Relaxed structures: amorphous Si22Te50S28

A learned potential made each cell by melting and quenching, and DFT then relaxed it at 0 K.

A cell of the glass, with its volume free (28 S, 22 Si and 50 Te atoms), relaxed in r2SCAN+rVV10:
100
Lattice="14.8946 0 0 0 14.8946 0 0 0 14.8946" pbc="T T T"
Si 8.774 4.296 0.025
Te 1.175 7.149 0.025
S 6.629 4.279 0.07
Te 6.241 12.034 0.213
S 0.079 2.134 0.386
Te 10.095 2.157 0.42
S 3.189 0.404 0.581
Te 13.873 5.968 0.949
Te 6.146 8.185 1.031
Te 10.554 12.311 1.213
Si 1.67 13.886 1.154
Si 6.957 5.829 1.522
Te 13.94 10.189 1.534
S 9.093 5.738 1.602
Te 8.93 10.229 2.027
Te 2.718 11.771 2.012
Te 3.034 6.762 2.239
Si 0.411 1.808 2.486
Te 12.995 7.963 2.765
S 5.479 14.058 2.759
S 0.429 14.568 2.778
Te 8.116 1.906 3.135
S 13.638 2.813 3.343
Te 2.527 2.721 3.524
Te 5.695 5.462 3.693
Si 4.15 12.738 3.828
Te 11.82 14.445 3.941
Te 1.58 5.27 4.005
Si 6.718 0.095 4.209
Te 10.222 9.203 4.242
Te 5.551 10.837 4.606
Si 9.582 0.443 4.651
S 11.156 4.603 4.85
S 8.254 13.693 4.942
Si 13.01 1.548 4.973
Te 1.247 9.141 5.112
Te 7.909 6.235 5.158
S 2.891 13.737 5.234
S 5.596 1.05 5.744
Si 11.353 2.803 6.048
Te 3.865 8.976 6.008
S 9.7 1.548 6.486
Te 9.175 10.434 6.469
Te 14.751 0.845 6.635
S 13.765 6.41 6.6
Si 4.356 14.416 6.628
Si 11.86 5.454 6.665
Te 4.522 4.101 6.917
S 12.991 9.875 6.923
Te 0.821 3.356 7.336
S 10.685 7.103 7.349
Te 7.283 8.517 7.302
Si 0.219 9.946 7.288
Te 7.09 4.665 7.392
S 0.838 11.988 7.548
Si 12.651 7.897 7.666
S 11.768 3.729 7.921
Te 2.845 6.221 7.862
Te 5.657 12.657 7.87
S 3.431 0.503 8.298
S 11.449 13.854 8.994
S 6.657 1.187 9.306
Te 4.674 7.751 9.302
Te 0.787 8.515 9.361
Si 5.11 14.6 9.418
Te 7.141 10.054 9.683
Si 0.586 12.324 9.655
Te 14.572 3.741 9.942
Te 13.073 7.885 10.129
Te 0.164 14.715 10.211
Te 9.762 9.656 10.547
S 13.705 11.448 10.458
Si 12.92 13.439 10.491
Te 2.806 11.62 10.698
Si 10.315 14.335 10.732
S 8.42 13.383 10.844
S 9.707 1.483 10.903
Si 7.801 0.539 10.988
Te 4.648 3.964 11.069
Si 5.011 6.407 11.424
Te 4.593 14.062 11.849
Te 0.815 5.394 11.856
S 7.006 6.912 12.111
S 11.737 13.785 12.234
S 1.908 1.814 12.432
Si 2.662 3.808 12.595
Te 9.606 4.858 12.614
Te 5.941 10.646 12.697
Te 6.444 0.999 13.034
S 3.94 7.364 13.011
Te 1.807 11.099 13.24
Te 9.261 9.45 13.313
Si 5.908 8.208 13.421
Te 11.841 3.455 13.491
Te 13.349 9.613 13.729
Te 11.387 7.763 13.844
Te 0.186 13.138 14.128
Si 2.073 1.97 14.541
S 3.149 3.795 14.693
Te 8.39 13.694 14.849

A cell of the glass, with its volume free (28 S, 22 Si and 50 Te atoms), relaxed in r2SCAN+rVV10:
100
Lattice="14.8313 0 0 0 14.8313 0 0 0 14.8313" pbc="T T T"
Te 1.935 8.964 0.17
Te 0.437 11.351 0.21
S 10.613 7.001 0.595
Te 12.208 13.338 0.599
Te 2.868 14.727 0.695
Te 7.142 0.335 0.848
Te 10.818 0.62 1.713
Si 0.525 3.641 1.778
Te 4.89 1.476 1.917
S 14.442 1.706 1.885
S 4.835 7.428 2.273
Te 3.939 11.264 2.416
Te 6.855 4.065 2.673
Te 13.747 5.382 2.661
Te 2.768 4.081 2.83
Te 14.664 11.717 2.812
Te 12.584 9.773 2.867
Te 9.692 4.003 2.994
Si 3.804 8.93 3.395
Te 8.476 7.874 3.518
Te 8.711 10.61 3.521
Te 1.41 8.122 3.564
Te 9.514 14.295 3.842
Si 6.045 7.395 4.041
Te 1.51 0.005 4.437
Te 5.04 12.681 4.495
S 12.772 1.298 4.925
Te 6.192 5.077 5.102
Si 2.012 4.308 5.243
Te 14.301 4.504 5.224
S 4.961 8.844 5.193
S 13.008 12.921 5.367
Si 11.518 14.461 5.356
Te 12.195 9.3 5.48
Te 9.924 3.495 5.624
Si 14.194 14.7 5.658
Te 1.092 9.235 6.048
Te 9.828 10.83 6.015
S 3.07 5.962 6.107
Te 2.97 12.976 6.265
Te 2.741 2.236 6.547
Te 10.595 6.045 6.534
Te 6.581 0.586 6.568
Si 1.75 7.142 7.305
S 10.798 14.704 7.362
Te 7.05 10.301 7.61
S 14.422 0.113 7.795
Te 6.642 7.489 7.917
Te 7.791 13.471 8.131
S 12.382 2.992 8.154
Si 12.469 0.842 8.261
Te 4.383 11.167 8.349
Te 4.319 3.538 8.549
Te 14.778 5.921 8.582
Te 9.039 6.468 8.73
Si 5.794 1.551 8.769
S 2.996 7.76 8.945
Te 0.922 11.185 9.134
Te 11.854 9.173 9.35
Te 13.104 11.684 9.28
Si 5.731 12.975 9.518
S 4.69 14.82 9.815
Te 7.79 2.556 9.97
Si 12.34 2.746 10.259
Si 1.586 6.833 10.252
S 12.145 0.625 10.358
Te 9.662 10.396 10.488
S 14.08 3.425 11.315
S 10.875 3.92 11.289
S 2.426 5.245 11.421
S 6.043 5.675 11.539
S 0.565 8.208 11.511
Te 1.843 0.729 11.572
Te 6.529 11.774 11.571
Te 2.12 11.596 11.66
Te 8.349 0.637 11.834
S 4.13 8.329 12.065
Si 4.099 6.199 12.298
S 9.681 7.053 12.344
Si 2.198 9.178 12.496
Si 12.542 4.144 12.611
S 4.906 2.057 12.881
Si 10.513 10.515 12.91
Te 11.107 12.928 12.9
S 13.161 6.137 13.061
Si 3.728 0.304 13.192
S 12.261 9.318 13.284
Te 14.658 14.808 13.299
Si 11.465 7.33 13.492
Si 6.899 1.712 13.581
Si 6.337 5.279 13.611
Te 4.791 12.872 13.571
S 7.682 3.694 14.051
S 4.288 5.311 14.239
S 12.251 2.891 14.318
Si 8.911 7.625 14.267
S 0.85 3.715 14.476
Te 8.576 10.116 14.468
Si 14.262 2.112 14.62
S 7.013 6.927 14.795

A cell of the glass, with its volume free (28 S, 22 Si and 50 Te atoms), relaxed in r2SCAN+rVV10:
100
Lattice="14.9337 0 0 0 14.9337 0 0 0 14.9337" pbc="T T T"
Te 12.992 11.717 0.032
Te 8.81 10.15 0.098
Te 6.323 13.248 0.318
Te 8.488 7.486 0.625
Te 2.4 0.07 0.707
Si 3.783 7.143 0.67
Te 6.672 2.165 0.789
Te 9.231 3.059 1.613
Te 11.009 7.188 1.72
S 4.866 8.531 1.905
S 3.35 5.649 2.122
Te 7.343 11.443 2.175
Te 12.481 4.32 2.364
Te 12.814 10.354 2.426
Te 13.614 0.026 2.464
Te 14.634 2.547 2.622
Te 2.127 11 2.775
Si 6.256 1.64 3.202
Te 9.747 13.524 3.152
Si 4.301 7.093 3.395
S 4.347 2.589 3.581
S 8.684 9.031 3.839
Te 14.67 11.597 4.011
Te 8.429 2.393 4.234
Te 5.743 14.344 4.281
Te 11.595 0.431 4.353
Te 6.255 5.864 4.429
S 1.947 0.008 4.621
Te 13.466 5.868 4.597
S 9.538 5.723 4.84
S 2.792 7.702 4.788
Si 3.039 9.832 4.814
Si 3.858 0.955 4.868
Si 8.187 7.368 5.067
S 5.109 10.303 5.134
Si 9.702 12.657 5.542
Si 8.931 9.999 5.735
S 10.883 10.849 5.79
Si 11.353 5.806 5.993
S 7.808 11.77 6.017
Si 1.68 0.741 6.61
S 2.231 10.583 6.643
S 3.583 1.711 6.846
S 0.068 2.12 6.866
Te 11.426 3.512 7.041
S 8.233 8.384 6.963
Si 4.323 10.932 7.027
Te 14.329 7.704 7.148
Te 10.311 14.518 7.058
Te 7.217 2.399 7.296
Te 11.572 7.787 7.492
Te 4.887 13.261 7.767
Te 4.721 5.825 7.87
Te 1.946 6.124 8.13
Si 9.28 3.422 8.364
Te 1.113 14.031 8.423
S 5.06 9.859 8.716
Si 0.061 1.315 8.862
S 8.615 5.395 8.914
Te 12.485 11.356 8.993
Te 8.849 13.453 9.578
Te 6.449 1.102 9.677
Te 9.881 10.809 9.676
Si 4.995 11.738 9.773
S 13.133 1.296 9.873
S 10.012 2.26 9.996
Te 14.657 8.64 10.1
S 1.142 2.601 10.2
Te 4.934 4.577 10.297
Si 1.761 7.192 10.419
Si 7.285 5.272 10.625
S 13.281 4.76 10.817
Te 10.18 7.599 10.82
S 3.113 11.8 10.845
Si 14.125 2.803 11.049
Si 8.272 2.069 11.201
S 3.443 8.274 11.232
Te 13.685 12.346 11.259
Te 7.44 7.642 11.388
Te 6.936 12.068 11.353
S 1.665 5.708 12.009
S 7.836 3.921 12.201
Te 10.703 13.78 12.198
Te 0.063 10.208 12.54
Te 4.979 14.89 12.604
Si 3.545 12.737 12.708
Si 3.022 7.062 12.921
Te 11.195 9.029 12.914
Si 13.031 4.801 12.951
Te 8.762 0.614 13.178
Te 13.997 2.559 13.54
S 10.981 5.097 13.496
Te 3.023 1.71 13.581
S 4.759 6.285 13.906
S 13.873 6.504 13.94
Te 5.075 11.13 13.923
Te 1.373 12.942 13.993
Si 11.795 6.924 14.26
S 2.159 8.081 14.606
Te 11.795 14.261 14.856

A cell of the glass, with its volume free (28 S, 22 Si and 50 Te atoms), relaxed in r2SCAN+rVV10:
100
Lattice="14.8966 0 0 0 14.8966 0 0 0 14.8966" pbc="T T T"
Si 5.7 9.9 0.377
Te 5.936 5.129 0.55
Te 8.185 1.871 0.593
Si 5.765 2.634 0.641
Te 14.682 5.107 0.76
S 13.888 8.636 0.954
Te 1.218 1.443 1.429
Si 11.81 9.015 1.363
Te 13.372 1.721 1.592
S 6.399 11.507 1.598
Te 2.014 6.635 1.673
S 5.292 8.509 1.976
S 11.112 7.15 2.114
Te 8.694 7.296 2.123
Te 10.017 12.526 2.085
Te 0.589 12.613 2.156
S 4.773 1.741 2.33
Te 2.517 10.68 2.266
Si 8.74 2.405 2.989
S 10.67 3.31 3.137
Si 6.295 10.016 3.154
Te 11.785 10.737 3.248
S 4.283 13.702 3.732
S 7.365 3.805 3.841
Te 12.894 0.224 3.911
Si 5.519 2.759 4.061
S 9.049 0.703 4.233
Te 8.383 9.148 4.231
S 14.293 7.584 4.283
Si 3.602 11.739 4.27
S 4.304 4.442 4.522
Si 10.929 1.68 4.568
S 0.831 4.429 4.657
Te 14.488 11.623 4.819
S 5.233 10.502 4.935
Te 1.976 1.255 5.444
Si 0.721 6.401 5.46
S 2.625 7.391 5.512
Si 4.174 14.889 5.53
Si 2.619 3.685 5.615
S 5.809 1.36 5.655
Te 8.573 12.301 5.834
Te 10.977 6.976 5.942
Si 13.34 7.78 6.208
Te 2.05 11.714 6.257
Te 11.343 13.28 6.344
Te 11.297 2.506 6.929
Te 13.266 10.07 7.241
S 14.594 6.433 7.322
Si 3.14 6.939 7.534
Te 4.258 13.476 7.648
S 5.123 7.665 7.89
Te 2.813 4.467 8.023
Te 9.026 1.424 8.108
Te 13.958 13.763 8.109
Si 10.604 7.305 8.406
Si 10.199 14.102 8.44
Te 8.403 12.271 8.591
S 8.566 7.939 8.797
S 6.985 4.683 9.009
S 2.131 8.159 8.998
Te 14.733 1.342 9.093
S 10.461 5.356 9.319
Te 6.303 14.522 9.392
Si 4.153 8.567 9.568
Te 12.385 8.614 9.559
Si 8.487 6.023 9.701
Te 13.595 4.827 10.246
Te 5.034 10.85 10.18
Te 11.928 13.761 10.246
Te 4.055 1.227 10.274
Te 0.52 11.334 10.844
Si 6.765 4.442 11.113
Te 2.34 13.402 11.066
Te 12.593 2.687 11.535
Te 1.164 5.087 11.525
S 4.517 7.646 11.475
Te 0.469 0.484 11.721
S 4.744 4.472 11.763
S 8.049 5.984 11.795
S 7.34 2.525 11.851
Si 5.222 2.406 12.119
Te 9.612 14.654 12.092
Si 5.235 9.488 12.308
Te 0.766 8 12.642
Te 11.711 6.652 13.106
Te 8.634 12.272 13.13
Te 0.142 10.709 13.508
Te 7.344 8.993 13.603
Te 0.933 3.328 13.713
Te 11.484 4.046 13.84
S 4.099 10.365 13.92
Te 12.816 12.919 13.944
S 4.644 1.605 14.008
Te 11.397 0.484 14.213
Si 13.912 7.168 14.248
Te 3.616 6.265 14.431
S 10.742 9.668 14.535
Si 10.644 11.809 14.651
Te 1.652 14.126 14.743

A cell of the glass, with its volume free (28 S, 22 Si and 50 Te atoms), relaxed in r2SCAN+rVV10:
100
Lattice="14.7997 0 0 0 14.7997 0 0 0 14.7997" pbc="T T T"
Te 7.728 10.962 0.071
Te 2.212 10.591 0.185
S 4.832 12.985 0.313
Te 12.965 6.198 0.792
Te 12.764 2.792 1.165
Te 14.563 8.51 1.158
Te 12.51 11.351 1.162
S 3.386 7.505 1.55
S 6.8 7.738 1.463
Si 6.006 11.831 1.704
Te 2.774 2.093 1.917
S 10.092 8.428 2.042
Te 6.483 0.84 2.113
Te 1.127 13.965 2.249
Te 9.207 1.574 2.272
Si 5.096 8.261 2.604
Si 1.65 7.974 2.774
Te 10.18 10.776 2.893
Si 8.346 7.644 2.994
S 4.962 10.396 2.969
Te 10.556 14.302 3.393
Te 14.047 2.678 3.592
Te 8.614 5.228 3.633
Te 6.582 13.383 3.624
Te 3.722 3.712 3.877
S 1.184 6.229 3.926
S 12.446 6.73 4.059
Te 14.105 13.015 4.175
Te 2.074 9.951 4.287
S 4.975 7.193 4.434
S 8.045 8.926 4.675
Te 11.726 3.005 5.119
Si 14.32 6.953 5.069
Te 5.875 2.652 5.399
Te 2.956 14.326 5.396
Te 11.351 10.564 5.462
Si 12.041 5.434 5.724
Si 6.454 8.002 5.74
Te 14.722 9.289 5.883
Te 10.059 14.455 6.135
Si 8.698 5.382 6.178
Si 0.613 13.87 6.158
Te 2 3.594 6.297
Te 9.179 11.879 6.511
S 13.886 5.755 6.789
S 10.484 6.308 6.92
S 7.012 6.405 7.045
Te 5.594 9.986 7.039
Te 8.58 3.036 7.086
S 14.268 0.594 7.194
Si 4.109 2.561 7.223
S 3.288 6.975 7.291
S 0.73 12.474 7.797
Te 3.747 0.178 7.978
Si 4.129 8.557 8.463
Te 11.123 2.758 8.72
S 12.167 13.003 8.721
Si 14.137 13.846 8.661
S 12.62 9.538 8.948
Si 3.63 5.929 9.136
Te 8.653 8.999 9.221
Te 4.894 3.763 9.298
S 2.646 9.864 9.271
Te 1.142 3.256 9.388
Te 7.118 13.223 9.925
S 4.954 7.359 10.041
Si 12.628 11.393 10.049
Si 10.929 9.214 10.21
Te 1.375 5.885 10.282
S 8.182 5.327 10.549
Te 13.625 2.591 10.704
S 7.864 2.058 10.812
Si 10.007 2.135 10.894
Si 8.973 7.254 10.984
Te 14.603 14.503 11.058
S 11.104 7.355 11.236
Si 3.491 10.358 11.196
Te 14.777 11.624 11.31
S 10.317 0.049 11.398
S 5.605 10.066 11.411
S 11.018 10.997 11.393
Si 8.191 0.056 11.498
S 3.469 12.492 11.468
Si 5.599 12.19 11.629
Te 3.296 1.421 12.136
Si 7.445 5.548 12.567
Te 10.897 3.752 12.666
S 7.967 7.606 12.841
Te 2.107 8.943 12.778
Te 4.988 5.27 13.028
Te 14.265 5.751 13.209
Te 5.296 2.545 13.546
S 7.551 14.667 13.548
Si 6.457 12.831 13.72
Te 1.12 1.854 13.888
Te 8.622 3.99 14.201
Te 12.834 0.409 14.449
Te 1.546 4.485 14.51
Te 0.291 12.609 14.635
Te 10.892 13.296 14.775

A cell of the glass, with its volume free (28 S, 22 Si and 50 Te atoms), relaxed in r2SCAN+rVV10:
100
Lattice="14.97 0 0 0 14.97 0 0 0 14.97" pbc="T T T"
Si 3.746 0.158 0.198
Te 9.384 13.769 0.199
Te 13.365 1.662 0.419
S 3.461 10.297 0.385
Te 13.489 5.391 0.898
Te 13.001 11.932 0.889
S 1.819 7.268 1.329
Te 11.796 7.532 1.543
S 5.401 7.525 1.576
Si 3.52 8.554 1.573
Te 14.932 14.545 1.659
Te 3.523 3.814 1.958
Si 5.881 12.756 2.113
Si 11.085 13.233 2.053
Te 3.636 1.119 2.596
S 6.521 10.784 2.68
S 7.209 14.24 2.886
S 3.93 12.693 3.008
Te 10.732 3.45 3.099
Te 13.376 9.705 3.149
Te 6.642 3.057 3.333
Te 12.259 0.022 3.391
Te 8.536 5.065 3.539
S 9.997 12.01 3.511
S 3.335 9.179 3.602
Si 4.676 10.83 3.766
Te 12.193 6.008 4.106
Te 0.021 11.872 4.123
Si 8.591 13.421 4.313
Te 9.559 0.643 5.184
Te 13.526 8.176 5.5
S 7.945 9.319 5.542
Te 11.955 3.439 5.594
Te 2.016 14.354 5.611
Te 7.059 1.757 5.715
Te 14.866 1.209 5.759
S 4.76 10.943 5.896
Te 0.614 5.187 6.226
S 7.816 12.78 6.2
Si 6.824 10.901 6.414
Te 6.061 6.038 6.535
Te 3.724 2.717 6.573
Te 0.19 10.711 6.564
Te 11.924 13.016 6.768
Si 1.261 2.886 7.117
Si 7.778 7.797 7.064
Te 9.974 6.645 7.317
S 2.905 8.159 7.322
Te 1.713 12.804 7.801
Si 1.751 6.533 8.074
Si 4.478 6.986 8.235
Te 10.461 11.162 8.158
S 6.674 10.904 8.557
Te 13.242 5.213 8.745
S 6.033 0.368 8.825
Si 4.432 1.819 8.829
S 12.023 1.555 8.934
Si 11.895 14.351 8.943
S 8.764 2.756 9.024
Si 7.113 8.863 9.048
S 3.262 5.482 9.134
Te 12.488 9.542 9.224
Si 10.696 7.724 9.49
Te 0.713 2.772 9.587
Te 0.041 7.152 9.822
Si 7.003 1.943 9.913
S 5.459 3.391 9.878
S 5.425 7.886 9.918
Te 2.501 0.674 9.955
Te 9.609 14.09 9.971
Si 10.215 1.553 10.063
Te 13.794 13.379 10.272
Te 1.232 10.031 10.451
Te 11.513 5.78 10.85
Te 8.875 8.854 10.842
S 8.117 4.815 11.657
Te 3.272 11.333 11.786
S 7.396 1.274 11.903
S 10.657 2.368 12.019
Te 13.981 9.921 12.33
Si 8.668 2.922 12.481
Te 12.921 14.422 12.65
Te 14.526 1.808 12.949
S 2.86 7.665 12.977
Te 10.38 12.331 13.02
S 5.968 9.079 13.309
Te 14.501 6.111 13.416
Si 3.866 9.489 13.415
Te 4.278 1.998 13.548
Si 7.53 5.14 13.676
S 5.435 5.503 13.707
Si 1.172 7.802 14.314
S 0.373 9.788 14.342
S 8.341 3.35 14.545
Te 2.189 3.476 14.548
Si 6.121 7.339 14.546
Te 11.221 10.101 14.522
S 8.216 6.914 14.64
Te 1.655 13.846 14.56
Te 5.64 13.46 14.663
